Relaxed structures from a DFT study of Cl substituting for Ni at the coincidence interface of NiAl(110) with O-terminated α-quartz SiO2(0001)

They can include metastable forms and reference structures, such as a clean host or a free molecule. Learned potentials proposed many of the starting structures, and made any amorphous part.

A periodic cell (Al92ClNi91O96Si40), relaxed in r2SCAN with the first 54 atoms held:
320
Lattice="8.5906 0 0 0 20.2483 0 -0.2055 -1.1179 22.9978" pbc="T T T"
Al 0.323 1.729 0.011
Al 5.979 9.548 0.025
Al 0.394 13.598 -0.001
Ni 4.376 11.595 0.145
Ni 4.623 15.631 0.084
Ni 7.573 15.771 0.084
Al 6.074 5.73 0.183
Ni 1.766 19.882 0.2
Ni 4.412 19.917 0.238
Ni 7.407 20.069 0.189
Ni 7.306 3.6 0.286
Ni 2.131 4.267 0.263
Ni 1.568 7.398 0.301
Ni 7.726 11.599 0.334
Ni 4.506 3.777 0.377
Ni 7.671 7.635 0.387
Ni 3.167 9.546 0.438
Ni 1.755 11.624 0.533
O 2.204 10.683 20.132
Si 1.721 12.199 20.113
Si 6.151 -0.818 20.418
Si 1.805 7.101 20.401
Si 5.924 9.851 20.381
Si 6.051 14.707 20.443
Si 1.688 17.089 20.406
Si 5.831 4.633 20.533
Si 1.35 2.234 20.606
O 5.475 0.411 21.19
O 1.165 8.38 21.202
O 6.087 8.532 21.294
O 2.344 15.921 21.348
O 1.01 3.581 21.419
O 5.422 11.062 21.354
O 6.557 13.489 21.383
O 5.229 15.69 21.448
O 6.41 18.176 21.432
O 2.326 6.003 21.451
Al 2.36 9.73 21.535
O 0.728 17.831 21.503
O 6.87 3.853 21.569
O 1.46 12.817 21.64
O 1.416 0.973 21.668
O 4.889 5.296 21.715
Al -0.101 4.444 22.546
Al 3.287 5 22.596
Al 5.874 12.322 22.563
Al 5.809 16.915 22.613
Al 5.644 0.659 22.918
Al 0.334 8.46 22.94
Al 3.006 16.685 22.894
Al 0.069 16.781 22.876
Al 2.833 0.674 22.972
Al 2.891 12.56 22.989
Ni 1.487 14.754 22.977
Ni 4.698 13.732 1.828
Ni 4.662 17.788 1.834
Ni 7.374 17.813 1.765
Ni 7.431 13.736 1.933
Al 3.175 15.742 1.94
Ni 1.739 17.77 1.901
Ni 7.423 1.648 2.008
Al 0.364 3.653 2.035
Al 0.33 15.733 1.965
Al 6.061 15.757 1.974
Al 0.267 19.822 2.045
Ni 1.721 1.556 2.064
Ni 4.569 1.607 2.077
Ni 4.496 5.673 2.062
Ni 7.561 5.652 2.06
Al 6.01 7.649 2.084
Al 3.2 7.736 2.052
Ni 7.482 9.661 2.052
Al 6.049 11.711 2.074
Ni 1.758 13.704 2.105
Al 3.127 19.814 2.122
Al 6.003 19.862 2.06
Al 6.003 3.66 2.202
Ni 1.768 5.702 2.183
Ni 4.723 9.711 2.189
Al 3.117 3.591 2.251
Al 0.373 7.7 2.267
Ni 1.692 9.721 2.312
Al 0.286 11.717 2.324
Al 3.269 11.69 2.254
Al 0.269 17.769 3.908
Al 3.192 17.77 3.934
Ni 7.466 15.749 3.991
Ni 1.752 15.751 3.952
Ni 4.622 15.764 3.971
Al 6.04 17.783 3.956
Al 0.281 1.591 4.092
Al 3.143 1.581 4.136
Al 6.039 1.592 4.111
Ni 7.495 3.617 4.115
Al 0.318 5.645 4.141
Al 6.037 5.636 4.104
Ni 4.608 7.643 4.069
Ni 7.443 7.655 4.108
Al 0.306 13.746 4.131
Al 3.212 13.743 4.095
Al 6.042 13.747 4.059
Ni 1.688 19.811 4.067
Ni 4.605 19.799 4.065
Ni 7.458 19.802 4.069
Ni 1.683 3.612 4.181
Ni 4.595 3.607 4.17
Al 3.166 5.639 4.164
Ni 1.805 7.68 4.165
Al 0.292 9.701 4.219
Al 3.219 9.695 4.199
Al 6.067 9.691 4.161
Ni 4.663 11.717 4.226
Ni 7.431 11.748 4.232
Ni 1.779 11.715 4.255
Ni 1.72 17.802 5.862
Al 0.368 15.747 6.042
Al 3.134 15.753 6.025
Al 6.043 15.757 6.037
Ni 4.578 17.797 5.991
Ni 7.498 17.76 5.969
Ni 4.611 1.606 6.141
Ni 4.613 5.603 6.15
Ni 7.489 5.648 6.136
Al 6.028 7.65 6.121
Ni 4.625 13.753 6.144
Al 0.296 19.814 6.105
Al 3.139 19.824 6.071
Al 6.038 19.805 6.083
Ni 1.683 1.587 6.18
Ni 7.482 1.582 6.185
Al 0.302 3.626 6.214
Al 3.126 3.611 6.167
Al 6.07 3.601 6.178
Ni 1.716 5.665 6.179
Al 0.315 7.679 6.154
Al 3.203 7.662 6.154
Ni 1.766 9.71 6.217
Ni 4.631 9.691 6.223
Ni 7.461 9.706 6.181
Al 3.222 11.723 6.244
Al 6.044 11.745 6.25
Ni 1.753 13.709 6.213
Ni 7.493 13.743 6.226
Al 0.311 11.721 6.258
Al 0.368 17.78 7.943
Al 3.083 17.776 7.929
Ni 4.489 15.777 7.99
Ni 7.604 15.781 7.998
Al 6.04 17.739 7.969
Ni 4.551 19.78 8.045
Al 3.156 1.578 8.101
Ni 4.543 3.598 8.14
Al 3.16 5.633 8.143
Al 6.085 5.616 8.105
Ni 1.797 7.68 8.135
Ni 7.436 7.662 8.105
Ni 7.472 19.801 8.125
Al 6.04 1.525 8.162
Al 0.288 1.578 8.241
Al 0.282 5.684 8.223
Ni 4.611 7.645 8.151
Al 0.292 9.674 8.185
Al 3.209 9.691 8.199
Al 6.062 9.681 8.156
Al 3.256 13.717 8.207
Ni 1.732 19.838 8.202
Ni 1.725 3.622 8.301
Ni 7.548 3.601 8.269
Ni 1.808 11.741 8.282
Ni 7.413 11.732 8.306
Al 0.304 13.716 8.3
Al 6.044 13.838 8.279
Ni 1.771 15.66 8.324
Ni 4.69 11.737 8.36
Ni 4.535 17.762 9.745
Ni 6.036 15.844 9.84
Ni 7.496 17.863 9.778
Ni 1.72 17.843 9.937
Ni 4.554 1.59 10.001
Ni 1.767 5.649 10.025
Ni 4.667 5.691 9.962
Ni 1.723 9.63 10.033
Ni 4.697 9.61 10.036
Ni 1.844 1.584 10.054
Al 5.966 3.596 10.074
Ni 7.397 5.572 10.14
Ni 0.292 7.621 10.053
Ni 7.425 9.616 10.06
Ni 7.379 1.643 10.155
Al 6.107 7.644 10.224
Ni 1.893 13.608 10.151
Ni 5.922 19.735 10.162
Al 0.155 -0.378 10.335
Al 0.359 11.648 10.283
Al 3.318 15.806 10.347
Al 0.26 15.923 10.263
Al 3.316 -0.498 10.439
Al 3.158 7.644 10.431
Al 3.217 11.525 10.417
Al 3.246 3.672 10.498
Al 0.395 3.579 10.605
Al 5.976 11.734 10.649
Cl 6.5 14.029 11.077
O 3.16 14.478 11.611
Al 6.003 17.533 11.632
O 7.659 11.386 11.658
O 4.428 12.181 11.752
O 0.298 15.405 11.957
Al 5.529 0.887 12.088
Al 0.921 8.059 12.194
Al 1.368 18.362 12.176
O 0.332 -0.422 12.307
O 3.628 4.138 12.272
O 0.645 4.189 12.303
Al 5.253 5.39 12.287
O 7.06 5.578 12.294
O 2.744 7.938 12.301
O 7.116 1.438 12.615
O 2.921 19.184 12.553
Si 3.859 13.451 12.689
O 4.643 17.158 12.695
O 7.269 17.391 12.823
O 0.441 9.464 13.071
Si 8.099 10.751 13.148
O 4.465 1.724 13.174
Si 8.342 5.183 13.174
O 4.983 6.854 13.153
Si 8.224 16.178 13.175
Si 8.283 0.656 13.371
Si 4.033 18.408 13.446
Si 4.006 3.179 13.531
Si 3.8 7.806 13.554
O 4.97 14.226 13.596
O 0.603 6.607 13.693
O 2.804 12.726 13.707
O 0.992 17.232 13.677
O 5.237 19.508 13.735
O 0.789 1.698 13.93
O 6.713 10.368 13.861
O 0.281 11.96 13.906
O 5.284 4.192 13.957
O 4.351 9.247 14.039
O 7.512 15.158 14.224
O 7.652 -0.161 14.642
O 7.793 4.576 14.591
O 2.918 3.088 14.717
Si 1.664 12.172 14.727
O 2.973 7.123 14.765
Si 6.06 14.589 14.753
O 3.304 17.896 14.805
Si 5.68 9.658 14.863
Si 6.159 -0.576 15.094
Si 1.817 17.366 15.132
Si 1.721 2.093 15.183
Si 6.319 4.41 15.228
Si 1.437 6.917 15.158
O 1.993 10.76 15.467
O 6.303 8.34 15.586
O 6.3 13.214 15.563
O 1.701 15.887 15.685
O 2.212 0.687 15.811
O 0.942 8.296 15.84
O 5.478 15.708 15.776
O 1.457 13.275 15.888
O 6.139 18.275 15.862
O 5.469 0.578 15.974
O 5.857 5.729 16.016
O 5.309 10.751 15.978
O 6.219 3.106 16.141
O 1.372 5.636 16.117
O 1.157 18.469 16.09
O 0.965 2.961 16.324
Si 1.53 9.651 16.563
Si 5.746 12.149 16.646
Si 6.068 7.188 16.695
Si 1.551 14.647 16.71
Si 5.761 16.974 16.744
Si 1.706 -0.442 16.85
Si 5.675 1.827 16.966
Si 1.223 4.354 17.103
O 2.827 9.261 17.438
O 4.405 12.673 17.369
O 0.349 10.235 17.502
O 4.251 2.2 17.636
O 7.394 7.074 17.625
O 4.767 7.51 17.586
O 2.867 14.738 17.638
O 0.181 14.795 17.552
O 4.404 17.219 17.601
O 0.457 0.113 17.685
O 6.921 11.928 17.71
O 7.052 16.755 17.693
O 2.98 -0.808 17.754
O 2.569 4.216 18.026
O -0.127 4.631 17.961
O 6.758 1.433 18.073
Si 3.864 8.546 18.442
Si 3.844 13.735 18.438
Si 8.052 11.13 18.522
Si 8.136 15.912 18.536
Si 3.871 18.391 18.596
Si 3.6 3.173 18.748
Si 7.949 5.99 18.688
Si 8.042 0.757 18.759
O 0.805 16.761 19.088
O 4.819 9.605 19.198
O 0.374 12.279 19.23
O 5.11 14.418 19.157
O 5.209 19.068 19.155
O 0.651 6.566 19.431
O 0.19 1.956 19.537
O 4.847 3.887 19.504
O 3.05 7.686 19.553
O 7.336 10.21 19.641
O 2.934 13.09 19.579
O 6.737 5.658 19.7
O 7.592 -0.398 19.784
O 2.772 2.323 19.84
O 7.416 15.328 19.845
O 2.964 17.905 19.834

A periodic cell (Al92ClNi91O96Si40), relaxed in r2SCAN with the first 54 atoms held:
320
Lattice="8.5906 0 0 0 20.2483 0 -0.2055 -1.1179 22.9978" pbc="T T T"
Al 0.323 1.729 0.011
Al 5.979 9.548 0.025
Al 0.394 13.598 -0.001
Ni 4.376 11.595 0.145
Ni 4.623 15.631 0.084
Ni 7.573 15.771 0.084
Al 6.074 5.73 0.183
Ni 1.766 19.882 0.2
Ni 4.412 19.917 0.238
Ni 7.407 20.069 0.189
Ni 7.306 3.6 0.286
Ni 2.131 4.267 0.263
Ni 1.568 7.398 0.301
Ni 7.726 11.599 0.334
Ni 4.506 3.777 0.377
Ni 7.671 7.635 0.387
Ni 3.167 9.546 0.438
Ni 1.755 11.624 0.533
O 2.204 10.683 20.132
Si 1.721 12.199 20.113
Si 6.151 -0.818 20.418
Si 1.805 7.101 20.401
Si 5.924 9.851 20.381
Si 6.051 14.707 20.443
Si 1.688 17.089 20.406
Si 5.831 4.633 20.533
Si 1.35 2.234 20.606
O 5.475 0.411 21.19
O 1.165 8.38 21.202
O 6.087 8.532 21.294
O 2.344 15.921 21.348
O 1.01 3.581 21.419
O 5.422 11.062 21.354
O 6.557 13.489 21.383
O 5.229 15.69 21.448
O 6.41 18.176 21.432
O 2.326 6.003 21.451
Al 2.36 9.73 21.535
O 0.728 17.831 21.503
O 6.87 3.853 21.569
O 1.46 12.817 21.64
O 1.416 0.973 21.668
O 4.889 5.296 21.715
Al -0.101 4.444 22.546
Al 3.287 5 22.596
Al 5.874 12.322 22.563
Al 5.809 16.915 22.613
Al 5.644 0.659 22.918
Al 0.334 8.46 22.94
Al 3.006 16.685 22.894
Al 0.069 16.781 22.876
Al 2.833 0.674 22.972
Al 2.891 12.56 22.989
Ni 1.487 14.754 22.977
Ni 4.698 13.734 1.829
Ni 4.662 17.792 1.837
Ni 7.375 17.818 1.769
Ni 7.426 13.74 1.916
Al 3.174 15.749 1.939
Ni 1.736 17.771 1.905
Ni 7.424 1.651 2.006
Al 0.364 3.656 2.035
Al 0.327 15.738 1.97
Al 6.061 15.764 1.977
Al 0.269 19.825 2.046
Ni 1.721 1.562 2.065
Ni 4.569 1.61 2.075
Ni 4.5 5.675 2.066
Ni 7.561 5.653 2.057
Al 3.202 7.738 2.052
Al 6.01 7.652 2.08
Ni 7.483 9.665 2.059
Al 6.049 11.713 2.065
Ni 1.758 13.71 2.095
Al 3.125 19.817 2.123
Al 6.003 19.866 2.061
Al 3.119 3.595 2.25
Al 6.004 3.663 2.204
Ni 1.77 5.704 2.18
Ni 4.724 9.712 2.192
Al 3.268 11.691 2.247
Al 0.375 7.704 2.265
Ni 1.695 9.726 2.319
Al 0.286 11.721 2.318
Al 0.269 17.772 3.92
Al 3.187 17.779 3.94
Al 6.031 13.755 4.045
Ni 1.756 15.753 3.954
Ni 4.621 15.783 3.973
Ni 7.456 15.752 4.008
Al 6.042 17.794 3.963
Al 0.281 1.6 4.093
Al 3.143 1.585 4.136
Al 6.038 1.601 4.111
Ni 7.495 3.631 4.119
Al 0.319 5.649 4.136
Al 6.034 5.642 4.106
Ni 4.614 7.663 4.071
Ni 7.442 7.651 4.095
Al 0.3 13.755 4.106
Al 3.224 13.752 4.074
Ni 1.687 19.814 4.076
Ni 4.602 19.809 4.063
Ni 7.459 19.816 4.063
Ni 1.688 3.62 4.177
Ni 4.593 3.613 4.168
Al 3.174 5.649 4.161
Ni 1.806 7.688 4.163
Al 0.283 9.707 4.222
Al 3.215 9.704 4.204
Al 6.081 9.695 4.166
Ni 1.78 11.72 4.241
Ni 4.666 11.721 4.206
Ni 7.424 11.752 4.214
Ni 1.725 17.802 5.886
Al 0.36 15.756 6.038
Al 3.144 15.766 6.032
Al 6.03 15.77 6.046
Ni 4.573 17.808 5.998
Ni 7.491 17.768 5.986
Ni 4.606 1.621 6.142
Ni 7.49 5.666 6.136
Al 0.316 7.692 6.139
Al 3.223 7.678 6.141
Al 6.034 7.661 6.123
Ni 1.783 13.724 6.134
Al 0.295 19.817 6.112
Al 3.139 19.833 6.081
Al 6.036 19.819 6.078
Ni 1.684 1.592 6.179
Ni 7.486 1.591 6.18
Al 0.305 3.634 6.21
Al 3.125 3.62 6.169
Al 6.071 3.609 6.176
Ni 4.613 5.616 6.161
Ni 1.726 5.677 6.162
Ni 1.724 9.729 6.23
Ni 4.661 9.694 6.199
Ni 7.482 9.716 6.223
Al 0.303 11.732 6.236
Al 3.215 11.72 6.228
Al 6.05 11.746 6.233
Ni 4.611 13.751 6.159
Ni 7.46 13.76 6.163
Ni 4.484 15.8 8.033
Ni 7.597 15.777 8.023
Al 0.36 17.786 7.958
Al 3.085 17.808 7.957
Al 6.032 17.769 7.964
Al 6.04 1.54 8.147
Al 3.152 1.587 8.108
Ni 4.535 3.612 8.15
Al 6.092 5.601 8.1
Al 3.148 5.652 8.142
Ni 1.809 7.71 8.069
Ni 7.455 7.666 8.087
Al 3.2 9.7 8.142
Al 0.38 13.747 8.123
Ni 4.555 19.795 8.056
Ni 7.467 19.8 8.132
Al 0.289 1.581 8.238
Al 0.298 5.692 8.198
Ni 4.622 7.671 8.184
Al 6.092 9.701 8.202
Al 3.22 13.716 8.202
Al 5.968 13.853 8.224
Ni 1.724 19.844 8.225
Ni 1.723 3.631 8.304
Ni 7.562 3.61 8.273
Al 0.243 9.673 8.326
Ni 1.757 11.717 8.272
Ni 4.683 11.7 8.304
Ni 7.423 11.796 8.296
Ni 1.79 15.718 8.287
Ni 6.08 15.843 9.846
Ni 4.552 17.757 9.763
Ni 7.472 17.835 9.793
Ni 7.523 13.839 9.91
Ni 4.57 1.579 9.995
Ni 1.745 5.625 10.039
Ni 4.65 5.685 9.954
Ni 0.393 7.635 9.998
Ni 1.832 9.723 10.039
Ni 4.572 9.695 9.999
Ni 1.686 17.821 9.957
Ni 1.835 1.581 10.059
Ni 7.366 1.633 10.132
Al 5.973 3.602 10.077
Ni 7.458 5.563 10.133
Al 6.171 7.558 10.082
Ni 1.77 13.667 10.093
Ni 5.924 19.728 10.176
Al 0.126 -0.385 10.347
Al 0.289 11.736 10.308
Al 3.263 11.683 10.34
Al 0.25 15.884 10.322
Al 3.299 -0.5 10.428
Al 3.103 7.636 10.421
Al 3.292 15.818 10.358
Al 3.244 3.655 10.499
Al 6.072 11.887 10.543
Al 0.394 3.552 10.635
O 4.591 12.386 11.621
Cl 5.922 9.042 11.67
O 7.599 11.395 11.657
O 3.16 14.562 11.669
Al 6.01 17.519 11.663
O 0.198 15.348 12.022
Al 5.536 0.874 12.099
Al 0.966 7.997 12.2
Al 1.367 18.372 12.183
O 0.312 -0.425 12.315
O 3.636 4.123 12.268
O 0.623 4.186 12.325
Al 5.237 5.387 12.288
O 7.047 5.601 12.3
O 2.791 7.961 12.331
O 2.912 19.208 12.555
O 7.095 1.438 12.674
Si 3.955 13.535 12.659
O 4.61 17.174 12.68
O 7.229 17.376 12.901
O 0.392 9.432 12.964
O 4.419 1.693 13.145
Si 8.115 10.759 13.119
Si 8.324 5.193 13.184
Si 8.213 16.183 13.242
O 4.914 6.737 13.291
Si 8.275 0.649 13.393
Si 4.026 18.428 13.442
Si 4.008 3.156 13.526
O 5.141 14.294 13.482
Si 3.813 7.804 13.616
O 0.604 6.617 13.697
O 2.977 12.72 13.701
O 0.993 17.24 13.68
O 5.246 19.508 13.734
O 0.43 11.953 13.761
O 0.792 1.687 13.938
O 5.303 4.131 13.959
O 6.824 10.46 14.041
O 4.414 9.23 14.112
O 7.574 15.184 14.354
O 7.783 4.601 14.607
O 7.663 -0.184 14.664
O 2.922 3.085 14.715
Si 1.76 12.178 14.662
O 2.93 7.202 14.827
Si 6.096 14.6 14.772
O 3.304 17.922 14.807
Si 5.743 9.662 14.931
Si 6.161 -0.583 15.102
Si 1.823 17.383 15.135
Si 1.724 2.097 15.186
Si 6.309 4.401 15.237
Si 1.399 6.952 15.185
O 2.021 10.771 15.446
O 6.362 8.319 15.605
O 6.245 13.196 15.551
O 1.721 15.906 15.687
O 2.217 0.698 15.825
O 0.886 8.336 15.845
O 1.496 13.298 15.801
O 5.451 15.7 15.777
O 6.121 18.272 15.877
O 5.472 0.584 15.966
O 5.832 5.713 16.032
O 1.341 5.665 16.14
O 5.317 10.713 16.069
O 1.154 18.48 16.093
O 6.241 3.106 16.168
O 0.965 2.977 16.316
Si 1.525 9.679 16.552
Si 6.071 7.171 16.703
Si 5.734 12.145 16.671
Si 1.564 14.641 16.678
Si 5.755 16.962 16.749
Si 1.711 -0.437 16.857
Si 5.679 1.823 16.971
Si 1.22 4.363 17.106
O 2.808 9.263 17.439
O 4.39 12.659 17.39
O 0.352 10.292 17.484
O 0.195 14.776 17.529
O 4.253 2.198 17.637
O 7.395 7.049 17.632
O 4.768 7.527 17.578
O 2.866 14.726 17.625
O 4.406 17.204 17.619
O 2.99 -0.814 17.75
O 0.468 0.115 17.701
O 6.925 11.985 17.729
O 7.06 16.729 17.677
O 2.575 4.222 18.016
O -0.122 4.613 17.985
O 6.752 1.412 18.081
Si 3.856 8.554 18.437
Si 3.838 13.737 18.445
Si 8.047 11.155 18.522
Si 8.147 15.888 18.522
Si 3.873 18.387 18.6
Si 3.6 3.176 18.743
Si 7.952 5.977 18.698
Si 8.043 0.753 18.768
O 0.811 16.741 19.087
O 4.808 9.607 19.206
O 0.369 12.292 19.245
O 5.103 14.424 19.16
O 5.212 19.066 19.155
O 0.651 6.561 19.437
O 0.182 1.956 19.546
O 4.848 3.888 19.503
O 3.047 7.685 19.547
O 7.328 10.214 19.625
O 2.929 13.1 19.59
O 6.738 5.661 19.71
O 7.596 -0.405 19.792
O 2.767 2.327 19.834
O 7.419 15.31 19.831
O 2.96 17.913 19.837

A periodic cell (Al92ClNi91O96Si40), relaxed in r2SCAN with the first 54 atoms held:
320
Lattice="8.5906 0 0 0 20.2483 0 -0.2055 -1.1179 22.9978" pbc="T T T"
Al 0.323 1.729 0.011
Al 5.979 9.548 0.025
Al 0.394 13.598 -0.001
Ni 4.376 11.595 0.145
Ni 4.623 15.631 0.084
Ni 7.573 15.771 0.084
Al 6.074 5.73 0.183
Ni 1.766 19.882 0.2
Ni 4.412 19.917 0.238
Ni 7.407 20.069 0.189
Ni 7.306 3.6 0.286
Ni 2.131 4.267 0.263
Ni 1.568 7.398 0.301
Ni 7.726 11.599 0.334
Ni 4.506 3.777 0.377
Ni 7.671 7.635 0.387
Ni 3.167 9.546 0.438
Ni 1.755 11.624 0.533
O 2.204 10.683 20.132
Si 1.721 12.199 20.113
Si 6.151 -0.818 20.418
Si 1.805 7.101 20.401
Si 5.924 9.851 20.381
Si 6.051 14.707 20.443
Si 1.688 17.089 20.406
Si 5.831 4.633 20.533
Si 1.35 2.234 20.606
O 5.475 0.411 21.19
O 1.165 8.38 21.202
O 6.087 8.532 21.294
O 2.344 15.921 21.348
O 1.01 3.581 21.419
O 5.422 11.062 21.354
O 6.557 13.489 21.383
O 5.229 15.69 21.448
O 6.41 18.176 21.432
O 2.326 6.003 21.451
Al 2.36 9.73 21.535
O 0.728 17.831 21.503
O 6.87 3.853 21.569
O 1.46 12.817 21.64
O 1.416 0.973 21.668
O 4.889 5.296 21.715
Al -0.101 4.444 22.546
Al 3.287 5 22.596
Al 5.874 12.322 22.563
Al 5.809 16.915 22.613
Al 5.644 0.659 22.918
Al 0.334 8.46 22.94
Al 3.006 16.685 22.894
Al 0.069 16.781 22.876
Al 2.833 0.674 22.972
Al 2.891 12.56 22.989
Ni 1.487 14.754 22.977
Ni 4.701 13.735 1.817
Ni 4.661 17.794 1.838
Ni 7.376 17.814 1.774
Ni 7.429 13.738 1.923
Al 3.177 15.748 1.942
Ni 1.738 17.772 1.902
Ni 7.423 1.648 2.004
Al 0.361 3.656 2.036
Al 3.2 7.734 2.047
Al 0.33 15.739 1.967
Al 6.057 15.763 1.976
Al 0.27 19.824 2.047
Ni 1.72 1.56 2.065
Ni 4.567 1.61 2.075
Ni 4.497 5.671 2.064
Ni 7.556 5.656 2.067
Al 6.008 7.65 2.076
Ni 7.483 9.665 2.052
Al 6.046 11.714 2.06
Ni 1.758 13.712 2.094
Al 3.124 19.817 2.124
Al 6.003 19.865 2.062
Al 6.004 3.661 2.205
Ni 1.766 5.701 2.181
Ni 4.721 9.711 2.179
Al 3.271 11.695 2.244
Al 3.116 3.593 2.252
Al 0.374 7.703 2.265
Ni 1.697 9.725 2.315
Al 0.288 11.72 2.317
Al 0.273 17.776 3.919
Al 3.186 17.775 3.942
Al 6.035 13.758 4.041
Ni 1.752 15.75 3.954
Ni 4.624 15.776 3.985
Ni 7.46 15.763 3.992
Al 6.039 17.794 3.964
Al 0.279 1.599 4.094
Al 3.14 1.587 4.139
Al 6.037 1.6 4.111
Ni 7.495 3.626 4.119
Al 6.035 5.638 4.11
Al 0.314 5.652 4.142
Ni 4.607 7.647 4.058
Ni 7.436 7.656 4.096
Al 6.053 9.69 4.143
Al 0.298 13.752 4.106
Al 3.224 13.753 4.075
Ni 1.687 19.817 4.08
Ni 4.6 19.807 4.064
Ni 7.459 19.816 4.066
Ni 1.68 3.622 4.178
Ni 4.593 3.616 4.173
Al 3.166 5.643 4.164
Ni 1.809 7.688 4.16
Al 0.294 9.706 4.216
Al 3.23 9.699 4.19
Ni 1.792 11.716 4.234
Ni 4.669 11.727 4.203
Ni 7.412 11.746 4.203
Ni 1.722 17.797 5.887
Al 0.357 15.751 6.038
Al 3.141 15.76 6.029
Al 6.041 15.771 6.046
Ni 4.574 17.806 6.002
Ni 7.494 17.769 5.982
Ni 4.608 1.616 6.14
Al 0.308 7.694 6.132
Al 3.222 7.671 6.139
Al 6.019 7.652 6.121
Ni 7.41 9.688 6.126
Ni 1.77 13.71 6.141
Al 0.294 19.817 6.116
Al 3.136 19.831 6.082
Al 6.035 19.817 6.082
Ni 1.678 1.596 6.189
Ni 7.48 1.589 6.183
Al 0.297 3.637 6.215
Al 3.12 3.617 6.167
Al 6.07 3.606 6.182
Ni 4.612 5.606 6.163
Ni 1.715 5.686 6.172
Ni 7.487 5.669 6.154
Ni 1.813 9.73 6.21
Ni 4.638 9.695 6.238
Al 0.286 11.728 6.206
Al 3.233 11.729 6.211
Al 6.064 11.745 6.244
Ni 4.635 13.756 6.151
Ni 7.46 13.756 6.169
Al 0.259 9.714 8.048
Ni 4.489 15.804 8.02
Ni 7.604 15.774 8.03
Al 0.359 17.787 7.958
Al 3.084 17.802 7.953
Al 6.034 17.765 7.966
Al 3.155 1.583 8.105
Al 3.132 5.64 8.136
Al 6.087 5.599 8.111
Ni 1.816 7.74 8.068
Ni 7.414 7.689 8.107
Al 0.366 13.717 8.132
Ni 4.552 19.791 8.058
Ni 7.464 19.799 8.138
Al 6.038 1.54 8.155
Al 0.278 1.574 8.244
Ni 4.528 3.613 8.153
Al 0.291 5.711 8.218
Ni 4.611 7.643 8.171
Al 6.043 9.719 8.218
Ni 1.788 11.723 8.195
Al 3.219 13.737 8.178
Al 5.976 13.854 8.247
Ni 1.727 19.84 8.227
Ni 1.714 3.606 8.288
Ni 7.561 3.609 8.29
Al 3.299 9.696 8.28
Ni 4.662 11.743 8.268
Ni 1.78 15.715 8.28
Ni 7.373 11.765 8.421
Ni 6.073 15.855 9.844
Ni 4.543 17.757 9.764
Ni 7.472 17.841 9.795
Ni 1.624 9.769 9.901
Ni 7.543 13.894 9.939
Ni 4.562 1.567 10.001
Ni 1.75 5.538 10.029
Ni 4.634 5.704 9.956
Ni 0.399 7.584 10.018
Ni 7.662 9.559 10
Ni 1.696 17.823 9.954
Ni 1.837 1.563 10.056
Al 5.96 3.6 10.083
Al 6.106 7.571 10.119
Ni 1.778 13.677 10.081
Ni 7.359 1.626 10.154
Ni 7.422 5.572 10.159
Al 3.21 11.656 10.243
Ni 5.917 19.721 10.178
Al 0.137 -0.388 10.346
Al 3.001 7.59 10.35
Al 3.312 15.796 10.339
Al 0.274 15.913 10.321
Al 0.299 11.759 10.386
Al 3.302 -0.507 10.46
Al 3.248 3.625 10.498
Al 0.374 3.525 10.631
Al 6.13 11.953 10.592
Cl 5.821 9.335 11.496
O 4.535 12.262 11.577
O 3.174 14.499 11.625
Al 6.001 17.506 11.662
O 7.585 11.675 11.84
Al 1.08 8.746 11.914
O 0.204 15.34 12.012
Al 5.52 0.887 12.106
O 3.621 4.123 12.25
O 2.79 8.163 12.224
Al 1.361 18.357 12.182
O 0.323 -0.431 12.319
O 0.618 4.2 12.284
Al 5.246 5.4 12.3
O 7.048 5.595 12.307
O 2.919 19.198 12.529
O 7.114 1.431 12.613
Si 3.934 13.453 12.626
O 4.618 17.161 12.705
O 7.239 17.373 12.884
O 4.894 6.861 13.12
O 4.464 1.732 13.192
Si 8.333 5.185 13.204
O 0.389 9.685 13.151
Si 8.206 16.169 13.232
Si 8.055 10.984 13.282
Si 8.277 0.656 13.379
O 5.136 14.203 13.443
Si 4.027 18.429 13.438
Si 3.99 3.188 13.529
Si 3.771 7.878 13.532
O 2.941 12.678 13.678
O 0.992 17.225 13.681
O 5.237 19.521 13.723
O 0.539 6.503 13.827
O 0.782 1.697 13.938
O 5.245 4.219 13.959
O 0.341 12.147 13.999
O 4.387 9.277 14.087
O 6.734 10.565 14.092
O 7.545 15.164 14.325
O 7.645 -0.159 14.649
O 7.76 4.456 14.564
O 2.898 3.105 14.708
O 2.91 7.201 14.708
Si 1.777 12.211 14.746
Si 6.071 14.568 14.743
O 3.29 17.948 14.802
Si 5.685 9.698 14.953
Si 6.156 -0.589 15.094
Si 1.815 17.397 15.136
Si 1.708 2.113 15.19
Si 6.299 4.393 15.224
Si 1.398 6.923 15.163
O 2.023 10.773 15.463
O 6.333 8.358 15.602
O 6.226 13.184 15.555
O 5.422 15.685 15.734
O 1.732 15.928 15.712
O 2.212 0.712 15.822
O 6.139 18.242 15.828
O 0.918 8.314 15.856
O 1.669 13.322 15.91
O 5.46 0.543 15.997
O 5.889 5.739 16
O 6.142 3.098 16.144
O 5.244 10.716 16.118
O 1.139 18.5 16.08
O 1.438 5.684 16.201
O 0.967 2.987 16.332
Si 1.522 9.664 16.556
Si 6.076 7.193 16.694
Si 5.703 12.151 16.689
Si 1.609 14.689 16.737
Si 5.749 16.944 16.711
Si 1.707 -0.424 16.852
Si 5.651 1.807 16.975
Si 1.237 4.375 17.124
O 4.365 12.711 17.384
O 2.803 9.272 17.457
O 0.337 10.289 17.474
O 0.212 14.78 17.544
O 7.388 7.08 17.642
O 4.76 7.52 17.565
O 7.046 16.698 17.649
O 4.411 17.221 17.584
O 2.98 -0.815 17.747
O 0.461 0.124 17.694
O 4.233 2.158 17.665
O 6.902 11.98 17.738
O 2.88 14.826 17.717
O -0.129 4.632 17.971
O 6.758 1.44 18.069
O 2.569 4.197 18.062
Si 3.857 8.548 18.435
Si 8.041 11.154 18.518
Si 3.833 13.768 18.467
Si 8.139 15.893 18.522
Si 3.875 18.386 18.586
Si 7.946 5.991 18.693
Si 8.039 0.766 18.761
Si 3.602 3.153 18.767
O 0.793 16.762 19.09
O 4.813 9.598 19.205
O 0.371 12.289 19.238
O 5.117 14.425 19.163
O 5.21 19.061 19.156
O 0.643 6.564 19.446
O 0.188 1.963 19.54
O 4.857 3.868 19.51
O 3.051 7.679 19.55
O 7.33 10.217 19.631
O 2.931 13.102 19.599
O 6.732 5.661 19.704
O 7.59 -0.393 19.784
O 7.417 15.32 19.835
O 2.965 17.895 19.823
O 2.782 2.306 19.867
